Relaxed structures from a DFT study of an O vacancy in amorphous In-Ga-Zn oxide (In:Ga:Zn = 5:1:6)

They can include metastable forms and reference structures, such as a clean host or a free molecule. Learned potentials proposed many of the starting structures, and made any amorphous part.

A periodic cell (Ga6In30O89Zn36, charge +2), relaxed in r2SCAN:
161
Lattice="12.7801 0 0 0 12.7801 0 0 0 12.7801" pbc="T T T"
Zn 1.883 6.18 0.124
Zn 8.17 6.933 0.25
O 5.126 9.683 0.197
Zn 11.681 1.497 0.252
Zn 9.693 3.951 0.304
O 11.948 9.934 0.312
O 1.941 10.242 0.254
O 7.095 0.062 0.364
Zn 4.984 7.606 0.676
O 4.003 12.751 0.699
In 11.617 6.268 0.757
O 10.699 12.661 0.986
In 8.73 1.013 1.153
O 0.283 2.366 1.215
O 5.324 2.747 1.192
Zn 6.805 4.004 1.327
In 5.602 11.584 1.262
O 0.783 5.567 1.635
O 8.497 3.007 1.706
In 8.685 9.756 1.832
O 7.811 7.9 1.875
O 10.81 4.623 1.974
Zn 2.481 9.913 2.188
O 11.109 7.572 2.371
O 1.263 8.443 2.375
In 12.171 9.357 2.39
O 4.553 7.519 2.534
Zn 12.607 4.04 2.644
Zn 1.138 1.385 2.705
O 4.212 10.547 2.667
O 7.008 10.665 2.688
Ga 4.958 1.943 2.783
O 6.655 5.14 2.888
O 10.358 10.375 2.893
Zn 10.645 12.361 3.023
O 5.624 0.231 3.136
O 3.066 1.5 3.091
O 8.93 0.428 3.204
O 1.811 11.605 3.152
Zn 7.778 6.656 3.284
In 5.641 9.123 3.318
In 9.345 3.924 3.391
In 1.54 6.598 3.406
O 12.344 0.374 3.545
O 3.01 5.162 3.579
In 4.96 5.882 3.833
In 3.692 12.292 3.787
Zn 7.32 12.276 3.939
O 0.779 2.95 3.969
Ga 11.005 6.729 3.993
O 9.346 5.936 4.232
O 4.947 2.902 4.345
O 12.473 5.653 4.274
O 12.522 10.066 4.416
Ga 0.476 11.751 4.379
In 2.828 3.296 4.482
O 7.942 2.996 4.607
O 6.598 7.585 4.563
O 10.776 3.006 4.689
Zn 10.468 9.779 4.891
Zn 12.332 1.706 5.068
O 1.988 7.697 5.25
O 8.532 10.227 5.188
In 9.218 1.538 5.288
O 5.09 9.799 5.253
O 11.162 7.958 5.382
Zn 0.33 8.637 5.634
In 6.392 3.668 5.737
O 7.676 0.022 5.83
O 4.947 5.189 5.8
Zn 3.517 8.816 5.829
O 10.489 12.701 5.768
O 3.829 12.391 5.879
In 11.973 4.487 6.021
O 0.637 12.449 6.042
Zn 8.903 6.126 6.143
In 7.192 8.888 6.051
O 2.698 2.297 6.262
Ga 9.145 11.529 6.395
Zn 5.335 11.258 6.582
O 12.397 2.559 6.869
O 1.142 4.914 6.865
O 7.483 5.08 6.941
O 10.752 10.297 6.874
In 4.323 1.364 7.125
O 10.422 5.33 7.101
O 8.716 7.836 7.139
O 4.021 7.461 7.231
Zn 5.542 6.091 7.341
In 2.196 11.912 7.32
Zn 11.857 11.903 7.267
O 9.06 2.213 7.379
In 2.044 6.689 7.362
O 6.006 2.499 7.536
O 2.845 9.925 7.493
O 0.364 8.198 7.573
In 10.849 8.303 7.583
O 6.18 9.721 7.658
In 1.517 3.047 7.764
In 7.472 0.883 7.973
O 5.636 12.564 8.019
Zn 10.943 2.031 8.078
O 8.583 11.711 8.142
In 8.903 4.217 8.287
Zn 4.444 9.049 8.33
O 3.049 0.514 8.597
O 0.593 11.462 8.654
O 11.258 0.298 8.782
Zn 1.108 9.615 8.756
Zn 7.843 7.473 8.87
O 3.327 3.205 8.969
Zn 7.229 10.645 8.99
O 6.136 6.519 9.108
O 2.615 6.331 9.467
Zn 5.535 3.005 9.623
O 10.527 3.312 9.553
O 12.465 5.737 9.618
O 10.884 8.233 9.647
Zn 9.742 12.268 9.647
O 0.686 2.225 9.669
O 8.781 5.919 9.693
Zn 4.636 12.334 9.806
Zn 0.079 0.172 9.864
O 7.531 3.456 9.871
O 8.296 0.768 10.014
O 8.026 9.057 9.963
Zn 2.688 1.696 10.076
O 4.736 8.846 10.197
Zn 2.978 4.509 10.311
Zn 0.949 6.993 10.311
In 12.407 3.864 10.495
In 10.641 6.295 10.478
In 4.503 6.782 10.484
O 6.252 11.285 10.543
Zn 9.107 2.414 10.626
O 1.414 8.963 10.572
O 5.265 1.348 10.703
O 4.944 4.659 10.803
In 7.043 5.268 10.841
O 3.158 11.521 10.778
O 10.557 11.135 10.954
Zn 6.911 0.214 11.241
In 9.784 9.21 11.167
In 6.592 9.384 11.498
In 3.409 9.615 11.579
O 1.583 4.55 11.663
O 0.107 12.742 11.898
O 2.631 1.695 11.978
O 11.19 4.792 11.995
O 6.363 7.206 12.011
O 0.277 7.313 12.297
O 3.379 7.284 12.302
O 9.99 7.332 12.28
Ga 0.622 9.12 12.263
O 9.946 2.07 12.364
Ga 11.458 11.617 12.445
In 2.247 12.395 12.424
Zn 4.626 1.627 12.548
O 8.392 9.876 12.603
O 7.959 4.977 12.728
Zn 1.544 3.035 12.775

A periodic cell (Ga6In30O89Zn36, charge +2), relaxed in HSE06:
161
Lattice="12.7801 0 0 0 12.7801 0 0 0 12.7801" pbc="T T T"
Zn 1.894 6.164 0.134
Zn 8.187 6.926 0.234
O 5.133 9.691 0.182
Zn 11.67 1.486 0.262
Zn 9.692 3.957 0.309
O 11.985 9.944 0.331
O 1.968 10.241 0.251
O 7.101 0.054 0.373
Zn 4.991 7.624 0.678
O 4.006 12.732 0.682
In 11.632 6.257 0.755
O 10.693 12.656 0.968
In 8.722 1.025 1.151
O 0.289 2.354 1.202
O 5.325 2.739 1.187
Zn 6.808 4.005 1.323
In 5.598 11.579 1.267
O 8.498 3.01 1.719
O 0.786 5.57 1.652
In 8.662 9.752 1.823
O 7.892 7.876 1.866
O 10.811 4.62 1.973
Zn 2.473 9.929 2.194
O 11.146 7.543 2.377
O 1.259 8.45 2.404
In 12.159 9.338 2.392
O 4.595 7.524 2.547
Zn 12.613 4.037 2.636
Zn 1.134 1.377 2.703
O 4.214 10.558 2.664
O 6.996 10.654 2.687
Ga 4.956 1.944 2.778
O 6.642 5.162 2.864
O 10.344 10.357 2.869
Zn 10.639 12.349 2.998
O 5.615 0.236 3.142
O 3.072 1.495 3.091
O 8.935 0.437 3.186
O 1.824 11.61 3.178
Zn 7.761 6.669 3.296
In 9.351 3.923 3.393
In 1.514 6.596 3.423
In 5.618 9.143 3.36
O 12.343 0.356 3.543
O 2.987 5.168 3.596
In 4.942 5.852 3.795
In 3.698 12.291 3.795
Zn 7.329 12.298 3.925
O 0.787 2.939 3.959
Ga 10.995 6.717 3.999
O 9.342 5.925 4.232
O 4.947 2.944 4.309
O 12.462 5.648 4.298
O 12.508 10.066 4.4
Ga 0.473 11.743 4.38
In 2.829 3.282 4.457
O 7.95 3.014 4.62
O 6.635 7.652 4.567
O 10.768 3.005 4.687
Zn 10.466 9.787 4.884
Zn 12.311 1.711 5.047
O 8.544 10.252 5.202
In 9.214 1.555 5.301
O 1.953 7.683 5.262
O 5.023 9.806 5.258
O 11.144 7.958 5.383
Zn 0.304 8.633 5.634
In 6.392 3.671 5.735
O 7.692 0.045 5.824
O 5.001 5.221 5.761
Zn 3.478 8.803 5.848
O 10.491 12.728 5.771
O 3.816 12.409 5.878
In 11.97 4.481 6.032
O 0.651 12.414 6.045
In 7.239 8.902 6.06
Zn 8.91 6.105 6.154
O 2.732 2.348 6.264
Ga 9.154 11.559 6.393
Zn 5.293 11.239 6.592
O 12.408 2.558 6.857
O 1.109 4.925 6.914
O 10.758 10.312 6.869
O 7.487 5.061 6.955
In 4.318 1.359 7.125
O 10.412 5.278 7.101
O 8.731 7.83 7.142
O 3.978 7.44 7.239
Zn 5.532 6.098 7.336
In 2.198 11.909 7.328
Zn 11.868 11.911 7.269
O 9.055 2.203 7.391
In 2.007 6.695 7.385
O 6 2.483 7.513
O 2.857 9.939 7.513
O 0.355 8.215 7.582
In 10.843 8.34 7.585
O 6.183 9.702 7.636
In 1.521 3.052 7.753
In 7.468 0.876 7.965
O 5.637 12.559 8.009
Zn 10.952 2.035 8.079
O 8.578 11.709 8.135
In 8.897 4.203 8.291
Zn 4.453 9.016 8.326
O 3.044 0.521 8.582
O 0.603 11.47 8.658
O 11.256 0.299 8.786
Zn 1.12 9.625 8.774
Zn 7.854 7.462 8.877
O 3.31 3.216 8.973
Zn 7.218 10.637 8.975
O 6.129 6.528 9.104
O 2.618 6.347 9.483
Zn 5.54 3.001 9.633
O 10.528 3.312 9.555
O 12.454 5.762 9.64
O 10.844 8.233 9.63
Zn 9.741 12.262 9.642
O 0.673 2.255 9.66
O 8.783 5.905 9.699
Zn 4.646 12.339 9.808
Zn 0.07 0.17 9.868
O 7.527 3.461 9.87
O 8.293 0.763 10.006
O 8.016 9.057 9.96
Zn 2.674 1.708 10.062
O 4.729 8.837 10.199
Zn 2.978 4.528 10.306
Zn 0.959 6.995 10.342
In 12.399 3.888 10.479
In 10.633 6.305 10.479
In 4.514 6.785 10.499
O 6.257 11.274 10.537
Zn 9.108 2.405 10.619
O 1.416 8.97 10.591
O 5.274 1.341 10.703
O 4.952 4.673 10.797
In 7.044 5.268 10.832
O 3.165 11.51 10.768
O 10.546 11.123 10.967
Zn 6.919 0.196 11.242
In 9.767 9.209 11.157
In 6.593 9.381 11.493
In 3.421 9.618 11.574
O 1.581 4.54 11.667
O 0.116 12.72 11.896
O 2.629 1.67 11.963
O 11.196 4.801 11.99
O 6.373 7.211 12
O 0.298 7.315 12.322
O 3.393 7.274 12.309
O 10.012 7.342 12.264
Ga 0.645 9.117 12.285
O 9.933 2.075 12.375
Ga 11.465 11.603 12.445
In 2.261 12.381 12.4
Zn 4.625 1.613 12.546
O 8.385 9.86 12.598
O 7.957 4.971 12.708
Zn 1.556 3.014 12.762

A periodic cell (Ga6In30O89Zn36), relaxed in r2SCAN:
161
Lattice="12.7801 0 0 0 12.7801 0 0 0 12.7801" pbc="T T T"
Zn 1.578 2.956 0.003
Zn 11.786 1.438 0.243
Zn 1.903 5.965 0.181
O 2.124 10.303 0.192
Zn 9.782 3.948 0.332
Zn 8.183 7.007 0.295
O 12.072 9.901 0.302
O 7.26 0.032 0.469
O 4.217 12.722 0.633
O 5.529 9.538 0.664
In 11.7 6.237 0.761
Zn 4.416 7.998 0.87
O 10.786 12.635 0.993
O 5.424 2.811 1.115
In 8.881 1.017 1.222
O 0.356 2.299 1.261
Zn 6.89 4.065 1.256
In 5.736 11.576 1.366
O 8.529 3.012 1.722
O 0.786 5.526 1.701
O 10.868 4.57 1.968
In 8.529 9.367 1.958
Zn 2.42 10.116 2.178
O 1.247 8.578 2.296
O 11.201 7.498 2.357
In 12.062 9.377 2.38
O 6.726 5.443 2.599
Zn 1.119 1.19 2.743
Ga 5.053 2.053 2.728
Zn 12.648 3.988 2.716
O 4.313 7.625 2.767
O 10.202 10.295 2.81
O 4.159 10.68 2.766
Zn 7.885 6.948 2.908
O 7.045 10.661 2.855
Zn 10.665 12.203 3.049
O 3.193 1.601 3.055
O 1.801 11.935 3.05
O 5.689 0.349 3.157
O 9.025 0.474 3.287
In 9.37 3.972 3.389
In 1.552 6.702 3.388
In 5.506 9.213 3.426
O 2.984 5.195 3.481
O 12.293 0.259 3.635
In 4.979 5.792 3.654
In 3.737 12.422 3.853
Zn 7.357 12.366 3.913
O 0.811 2.825 3.99
Ga 11.032 6.69 3.989
O 5.062 3.308 4.077
O 9.298 5.996 4.115
O 12.46 5.559 4.279
O 6.821 7.759 4.341
O 12.356 10.152 4.322
In 2.845 3.336 4.353
Ga 0.639 11.645 4.506
O 7.947 3.09 4.632
O 10.788 3.038 4.731
Zn 12.367 1.6 5.11
Zn 10.536 9.818 5.059
In 9.246 1.618 5.294
O 1.825 7.578 5.266
O 11.153 7.95 5.309
O 5.098 9.724 5.413
O 8.672 10.25 5.353
O 1.877 10.371 5.612
O 5.102 5.404 5.7
O 7.596 0.182 5.832
In 6.369 3.732 5.775
Zn 0.408 8.93 5.785
Zn 3.286 8.952 5.754
O 3.914 12.493 5.907
O 10.388 12.66 5.859
Zn 8.789 6.109 5.995
In 7.208 8.922 6.004
In 12.043 4.466 6.062
O 0.5 12.65 6.083
O 3.03 2.691 6.254
Ga 8.899 11.714 6.384
O 12.399 2.536 6.892
Zn 5.116 11.163 6.863
O 7.556 5.038 6.976
O 1.124 4.805 7.067
O 10.494 5.553 7.053
O 8.683 7.784 7.076
O 11.308 10.024 7.112
Zn 11.748 11.925 7.144
In 4.291 1.371 7.212
O 3.787 7.658 7.2
In 2.102 11.761 7.202
Zn 5.34 6.309 7.26
O 9.124 2.227 7.414
In 1.937 6.666 7.372
In 10.873 7.802 7.437
O 6.013 2.546 7.534
O 0.316 8.035 7.633
O 6.382 9.781 7.7
In 1.586 2.811 7.754
In 7.469 1.004 8.068
Zn 11.003 1.989 8.142
O 3.575 10.451 8.059
O 2.49 0.79 8.217
O 8.613 11.8 8.181
O 5.617 12.683 8.157
In 8.982 4.269 8.287
Zn 4.826 8.808 8.425
O 11.398 0.222 8.774
Zn 7.826 7.557 8.835
O 5.941 6.969 8.906
Zn 12.536 9.557 8.902
O 0.852 11.207 8.93
O 3.466 3.032 9.139
Zn 7.357 10.667 9.094
O 10.575 3.36 9.528
O 2.667 6.334 9.54
Zn 5.548 3.06 9.633
O 12.457 5.797 9.633
O 8.806 6.009 9.649
O 10.938 8.337 9.575
O 0.68 2.208 9.741
Zn 9.838 12.3 9.666
Zn 0.228 0.113 9.857
O 7.615 3.507 9.875
In 2.693 10.201 9.944
O 8.021 9.071 10.029
Zn 4.913 12.409 9.971
O 8.414 0.809 10.062
Zn 2.675 1.473 10.101
Zn 3.045 4.506 10.262
Zn 1.002 6.999 10.345
O 4.478 9.003 10.392
In 12.478 3.904 10.479
In 10.667 6.362 10.51
O 1.103 9 10.534
O 3.115 12.114 10.607
Zn 9.176 2.488 10.67
O 5.072 4.784 10.667
In 4.509 6.893 10.658
O 6.385 11.305 10.674
O 5.512 1.402 10.771
In 7.134 5.318 10.868
O 10.593 11.118 10.976
In 9.761 9.222 11.217
Zn 7.109 0.25 11.375
O 1.605 4.454 11.631
In 6.487 9.367 11.594
O 6.542 7.191 11.826
O 0.185 12.71 11.914
O 2.724 1.664 12.044
O 11.238 4.816 11.978
O 0.425 7.266 12.347
O 10.044 7.355 12.289
O 10.044 2.08 12.382
Ga 0.856 9.072 12.415
Zn 4.705 1.649 12.534
O 3.459 6.911 12.491
Ga 11.556 11.566 12.463
In 2.372 12.362 12.553
O 8.099 5.019 12.717
O 8.363 9.711 12.703

A periodic cell (Ga6In30O89Zn36), relaxed in HSE06:
161
Lattice="12.7801 0 0 0 12.7801 0 0 0 12.7801" pbc="T T T"
Zn 11.777 1.426 0.249
Zn 1.927 5.97 0.184
O 2.107 10.314 0.213
Zn 9.784 3.962 0.344
Zn 8.199 7.041 0.265
O 12.083 9.909 0.319
O 7.266 0.024 0.469
O 5.518 9.559 0.617
O 4.218 12.701 0.625
In 11.727 6.232 0.758
Zn 4.473 7.974 0.873
O 10.766 12.633 0.974
O 5.43 2.803 1.127
In 8.868 1.029 1.219
O 0.359 2.287 1.25
Zn 6.896 4.072 1.281
In 5.731 11.563 1.36
O 8.537 3.018 1.738
O 0.801 5.535 1.711
O 10.88 4.57 1.973
In 8.521 9.366 1.955
Zn 2.413 10.118 2.193
O 1.243 8.575 2.342
O 11.223 7.476 2.356
In 12.058 9.358 2.383
O 6.689 5.46 2.6
Zn 1.113 1.186 2.746
Ga 5.052 2.053 2.738
Zn 12.664 3.988 2.711
O 4.363 7.628 2.77
O 10.201 10.282 2.788
O 4.166 10.675 2.77
O 7.039 10.656 2.842
Zn 7.878 6.935 2.942
Zn 10.661 12.2 3.024
O 3.199 1.599 3.061
O 1.809 11.937 3.078
O 5.682 0.348 3.154
O 9.029 0.482 3.272
In 9.398 3.955 3.396
In 1.528 6.696 3.412
O 2.97 5.2 3.523
In 5.511 9.222 3.456
O 12.292 0.249 3.631
In 4.957 5.784 3.649
In 3.741 12.42 3.843
Zn 7.36 12.384 3.892
O 0.821 2.82 3.985
Ga 11.027 6.68 3.988
O 5.059 3.295 4.094
O 9.306 5.969 4.12
O 12.452 5.552 4.297
O 12.344 10.157 4.308
In 2.847 3.322 4.355
O 6.856 7.814 4.36
Ga 0.63 11.643 4.511
O 7.959 3.093 4.63
O 10.787 3.029 4.746
Zn 12.367 1.602 5.106
Zn 10.536 9.811 5.058
In 9.241 1.627 5.307
O 1.798 7.577 5.275
O 11.135 7.941 5.307
O 5.071 9.719 5.419
O 8.686 10.264 5.373
O 1.848 10.378 5.633
O 5.166 5.418 5.675
O 7.603 0.193 5.821
In 6.39 3.733 5.773
Zn 0.389 8.94 5.793
Zn 3.258 8.961 5.764
O 3.903 12.507 5.892
O 10.384 12.684 5.872
Zn 8.811 6.095 6.011
In 7.239 8.935 6.018
In 12.047 4.472 6.08
O 0.499 12.655 6.081
O 3.029 2.708 6.26
Ga 8.899 11.737 6.382
O 12.41 2.55 6.894
Zn 5.099 11.166 6.851
O 7.593 5.002 6.976
O 1.117 4.811 7.088
O 10.514 5.555 7.067
O 8.688 7.777 7.083
O 11.33 10.019 7.105
Zn 11.748 11.931 7.141
In 4.289 1.374 7.191
Zn 5.285 6.326 7.243
O 3.748 7.649 7.202
In 2.097 11.779 7.199
O 9.119 2.22 7.426
In 1.908 6.671 7.374
In 10.87 7.799 7.434
O 6.009 2.537 7.516
O 0.299 8.021 7.64
O 6.377 9.784 7.679
In 1.592 2.82 7.755
O 3.558 10.451 8.04
In 7.463 1.006 8.067
Zn 11.012 1.992 8.14
O 5.614 12.695 8.141
O 2.502 0.802 8.209
O 8.605 11.808 8.174
In 8.978 4.256 8.307
Zn 4.822 8.807 8.407
O 11.393 0.222 8.779
Zn 7.816 7.535 8.839
O 5.921 6.988 8.876
Zn 12.533 9.557 8.883
O 0.854 11.21 8.914
O 3.455 3.053 9.142
Zn 7.35 10.662 9.074
O 10.578 3.363 9.531
O 2.667 6.348 9.55
Zn 5.542 3.062 9.637
O 10.92 8.327 9.56
O 0.677 2.232 9.737
O 12.453 5.808 9.66
O 8.802 5.995 9.665
Zn 9.832 12.297 9.662
Zn 0.216 0.102 9.862
O 7.616 3.509 9.889
In 2.69 10.193 9.915
O 8.014 9.071 10.015
Zn 4.913 12.408 9.957
O 8.406 0.806 10.058
Zn 2.675 1.496 10.095
Zn 3.046 4.528 10.269
Zn 1.007 7.01 10.36
O 4.461 8.999 10.37
In 12.48 3.92 10.479
In 10.662 6.361 10.508
O 1.102 9.02 10.537
In 4.52 6.901 10.65
O 3.114 12.089 10.588
Zn 9.182 2.475 10.667
O 5.088 4.799 10.65
O 6.383 11.299 10.657
O 5.502 1.397 10.772
In 7.139 5.303 10.891
O 10.569 11.107 10.988
In 9.747 9.213 11.193
Zn 7.101 0.237 11.37
O 1.606 4.445 11.645
In 6.485 9.369 11.573
O 6.544 7.195 11.794
O 0.175 12.694 11.907
O 2.725 1.633 12.039
O 11.248 4.826 11.98
O 10.07 7.364 12.269
O 10.032 2.093 12.396
O 0.454 7.28 12.364
Ga 0.853 9.091 12.411
Zn 4.709 1.635 12.546
O 3.507 6.883 12.496
Ga 11.547 11.557 12.462
In 2.393 12.339 12.524
O 8.099 5.035 12.729
O 8.356 9.646 12.691
Zn 1.594 2.934 12.778

A periodic cell (Ga6In30O89Zn36), relaxed in r2SCAN:
161
Lattice="12.7801 0 0 0 12.7801 0 0 0 12.7801" pbc="T T T"
Zn 11.778 1.467 0.241
Zn 1.931 5.949 0.233
Zn 8.107 6.919 0.226
O 2.22 10.289 0.189
Zn 9.755 3.945 0.316
O 12.169 9.926 0.325
O 7.374 12.66 0.428
O 5.581 9.578 0.554
O 4.228 12.744 0.643
In 11.676 6.222 0.762
Zn 4.574 7.933 0.838
O 10.824 12.644 0.986
In 8.887 1.005 1.23
O 5.439 2.743 1.167
O 0.366 2.297 1.251
Zn 6.873 4.022 1.31
In 8.679 9.916 1.421
In 5.733 11.593 1.374
O 8.537 2.992 1.72
O 0.766 5.476 1.697
O 7.956 7.989 1.763
O 10.849 4.559 1.964
O 1.295 8.531 2.249
Zn 2.523 10.044 2.173
O 11.242 7.486 2.379
In 12.112 9.362 2.375
Zn 1.187 1.198 2.734
Zn 12.619 3.947 2.718
O 6.727 5.298 2.734
O 4.48 7.62 2.728
O 7.141 10.675 2.735
Ga 5.07 1.973 2.78
O 10.266 10.342 2.801
O 4.265 10.598 2.762
O 1.871 11.845 3.017
Zn 10.733 12.264 3.049
O 3.201 1.527 3.09
O 5.74 0.279 3.2
Zn 7.872 6.788 3.198
O 9.049 0.447 3.28
In 9.37 3.937 3.402
In 1.502 6.635 3.386
In 5.735 9.166 3.37
O 2.989 5.179 3.454
O 12.392 0.249 3.607
In 4.969 5.793 3.695
In 3.787 12.325 3.875
O 0.822 2.821 3.979
Ga 11.035 6.697 4.018
Zn 7.455 12.211 4.016
O 5.041 3.211 4.135
O 9.347 5.933 4.207
O 12.454 5.562 4.309
O 12.393 10.123 4.323
In 2.856 3.312 4.354
O 6.78 7.668 4.544
Ga 0.697 11.615 4.466
O 7.945 3.076 4.65
O 10.798 3.013 4.71
Zn 10.4 9.809 4.8
Zn 12.348 1.58 5.096
O 1.816 7.551 5.24
O 8.529 10.36 5.215
In 9.224 1.592 5.306
O 11.059 8.005 5.297
O 5.159 9.779 5.366
O 1.954 10.35 5.562
O 5.007 5.333 5.727
Zn 0.463 8.929 5.685
Zn 3.356 8.936 5.682
In 6.363 3.723 5.779
O 7.717 0.107 5.905
O 3.91 12.498 5.928
O 10.476 12.774 5.854
In 11.978 4.459 6.087
Zn 8.796 6.154 6.085
In 7.195 9.002 6.052
O 0.541 12.594 6.062
O 2.972 2.69 6.27
Ga 9.169 11.575 6.46
O 12.385 2.516 6.878
O 10.756 10.289 6.895
Zn 5.13 11.179 6.874
O 7.485 5.087 6.996
O 1.048 4.84 7.116
O 10.432 5.498 7.082
Zn 11.811 11.947 7.138
In 4.25 1.391 7.233
Zn 5.372 6.284 7.237
O 3.74 7.649 7.157
O 8.655 7.858 7.152
In 2.121 11.73 7.184
O 9.107 2.251 7.42
In 1.853 6.714 7.364
In 10.772 8.149 7.417
O 6.013 2.522 7.527
O 0.215 8.235 7.569
In 1.539 2.816 7.756
O 6.356 9.779 7.777
In 7.486 0.937 7.986
Zn 10.972 1.98 8.119
O 3.571 10.458 8.076
O 2.429 0.761 8.228
O 8.64 11.776 8.213
O 5.592 12.693 8.161
In 8.96 4.278 8.276
Zn 4.764 8.785 8.373
O 11.416 0.225 8.772
O 5.903 7.001 8.888
Zn 7.79 7.595 8.909
O 0.8 11.153 8.921
O 3.476 2.979 9.114
Zn 7.382 10.685 9.121
Zn 12.585 9.474 9.184
O 10.566 3.353 9.519
O 2.632 6.302 9.508
Zn 5.571 3.02 9.592
O 12.433 5.867 9.649
O 10.885 8.479 9.601
O 8.764 6.032 9.666
Zn 9.857 12.305 9.682
Zn 0.237 0.119 9.849
O 0.672 2.253 9.751
O 7.61 3.503 9.864
In 2.672 10.234 9.95
O 8.407 0.8 10.046
Zn 4.897 12.447 9.967
Zn 2.643 1.463 10.103
Zn 3.02 4.449 10.226
O 7.992 9.1 10.191
O 4.384 8.956 10.349
In 12.425 3.945 10.457
In 10.637 6.457 10.471
Zn 1.041 6.922 10.459
Zn 9.173 2.474 10.646
O 5.039 4.74 10.626
In 4.45 6.827 10.621
O 1.166 8.958 10.601
O 3.106 12.132 10.62
O 6.349 11.311 10.665
O 5.522 1.407 10.798
In 7.094 5.283 10.851
O 10.651 11.139 10.988
Zn 7.108 0.266 11.365
In 6.23 9.328 11.418
In 9.691 9.326 11.449
O 1.593 4.486 11.608
O 6.422 7.168 11.766
O 0.24 12.718 11.903
O 2.723 1.684 12.045
O 11.185 4.852 11.956
O 10.007 7.362 12.278
O 10.037 2.078 12.373
O 0.438 7.251 12.392
Zn 4.684 1.68 12.539
O 3.458 6.92 12.495
Ga 0.949 9.035 12.504
Ga 11.63 11.579 12.471
In 2.383 12.37 12.583
Zn 1.55 2.976 12.748
O 8.025 4.972 12.713

A periodic cell (Ga6In30O89Zn36), relaxed in HSE06:
161
Lattice="12.7801 0 0 0 12.7801 0 0 0 12.7801" pbc="T T T"
Zn 1.959 5.952 0.24
Zn 8.133 6.919 0.202
O 2.201 10.293 0.214
Zn 11.765 1.461 0.251
Zn 9.761 3.958 0.325
O 12.174 9.932 0.344
O 7.356 12.69 0.433
O 5.602 9.58 0.53
O 4.229 12.711 0.63
In 11.707 6.217 0.762
Zn 4.627 7.914 0.842
O 10.807 12.645 0.968
In 8.87 1.02 1.228
O 0.371 2.287 1.236
O 5.442 2.73 1.178
Zn 6.875 4.021 1.328
In 8.672 9.886 1.438
In 5.736 11.579 1.369
O 8.546 3.001 1.741
O 0.783 5.487 1.708
O 8.014 7.952 1.76
O 10.864 4.559 1.965
Zn 2.511 10.048 2.193
O 1.292 8.527 2.312
O 11.268 7.467 2.38
In 12.114 9.344 2.381
Zn 1.183 1.196 2.736
Zn 12.639 3.945 2.704
O 6.672 5.31 2.727
O 4.507 7.631 2.735
O 7.133 10.662 2.729
Ga 5.07 1.968 2.789
O 10.272 10.333 2.79
O 4.267 10.603 2.763
O 1.877 11.846 3.047
Zn 10.729 12.267 3.025
O 3.204 1.525 3.089
O 5.733 0.272 3.195
Zn 7.838 6.774 3.207
O 9.048 0.453 3.263
In 9.402 3.926 3.41
In 1.481 6.627 3.413
In 5.716 9.186 3.408
O 2.973 5.178 3.489
O 12.391 0.237 3.602
In 4.939 5.802 3.69
In 3.788 12.33 3.867
O 0.834 2.819 3.971
Ga 11.019 6.693 4.019
Zn 7.456 12.232 3.995
O 5.039 3.177 4.163
O 9.34 5.918 4.198
O 12.439 5.566 4.329
O 12.387 10.12 4.319
In 2.862 3.297 4.357
O 6.798 7.715 4.546
Ga 0.688 11.611 4.471
O 10.802 2.996 4.711
O 7.964 3.092 4.657
Zn 10.391 9.812 4.786
Zn 12.35 1.584 5.085
O 8.529 10.37 5.226
In 9.22 1.605 5.317
O 1.798 7.541 5.256
O 11.019 8 5.3
O 5.144 9.773 5.383
O 1.936 10.352 5.585
O 5.046 5.343 5.701
Zn 0.46 8.934 5.686
Zn 3.337 8.946 5.715
In 6.377 3.729 5.775
O 10.468 0.013 5.851
O 7.722 0.122 5.896
O 3.901 12.506 5.914
In 11.983 4.452 6.093
Zn 8.82 6.135 6.099
In 7.217 9.008 6.061
O 0.544 12.595 6.059
O 2.965 2.699 6.275
Ga 9.164 11.597 6.45
O 12.4 2.522 6.876
O 10.753 10.316 6.884
Zn 5.121 11.182 6.87
O 7.498 5.068 7
O 1.037 4.848 7.137
O 10.421 5.42 7.078
Zn 11.805 11.975 7.13
In 4.248 1.394 7.209
Zn 5.333 6.29 7.229
O 3.712 7.634 7.168
O 8.661 7.852 7.158
In 2.122 11.747 7.181
O 9.104 2.238 7.431
In 1.826 6.719 7.363
In 10.753 8.219 7.411
O 6.006 2.513 7.509
O 0.198 8.232 7.564
In 1.544 2.828 7.76
O 6.358 9.774 7.763
In 7.482 0.936 7.979
Zn 10.986 1.991 8.122
O 3.559 10.448 8.053
O 5.59 12.702 8.143
O 2.447 0.769 8.224
O 8.633 11.78 8.202
In 8.956 4.262 8.281
Zn 4.768 8.778 8.365
O 11.416 0.23 8.778
O 5.892 7.013 8.871
Zn 7.787 7.578 8.916
O 0.806 11.149 8.906
O 3.464 3.004 9.112
Zn 7.38 10.679 9.107
Zn 12.59 9.465 9.178
O 10.569 3.351 9.528
O 2.638 6.318 9.523
Zn 5.567 3.02 9.59
O 10.875 8.486 9.573
O 0.672 2.287 9.748
O 12.429 5.885 9.675
O 8.767 6.021 9.676
Zn 9.855 12.299 9.672
Zn 0.228 0.094 9.856
O 7.612 3.504 9.865
In 2.672 10.222 9.915
O 8.402 0.792 10.041
Zn 4.898 12.448 9.952
Zn 2.643 1.49 10.094
Zn 3.022 4.47 10.23
O 7.988 9.104 10.19
O 4.38 8.952 10.34
In 12.418 3.967 10.453
In 10.632 6.482 10.46
Zn 1.053 6.923 10.479
Zn 9.175 2.461 10.64
O 5.057 4.753 10.611
In 4.466 6.829 10.62
O 1.168 8.974 10.6
O 6.345 11.305 10.649
O 3.106 12.1 10.6
O 5.511 1.402 10.795
In 7.103 5.269 10.858
O 10.634 11.128 10.996
Zn 7.101 0.252 11.357
In 6.222 9.329 11.398
In 9.649 9.345 11.48
O 1.596 4.482 11.623
O 6.442 7.171 11.739
O 0.239 12.694 11.897
O 2.725 1.65 12.037
O 11.196 4.872 11.96
O 10.026 7.381 12.254
O 10.022 2.091 12.387
O 0.471 7.267 12.413
O 3.512 6.89 12.504
Ga 0.938 9.058 12.491
Ga 11.62 11.571 12.472
In 2.402 12.343 12.548
Zn 4.691 1.655 12.551
Zn 1.567 2.952 12.735
O 8.023 4.967 12.712
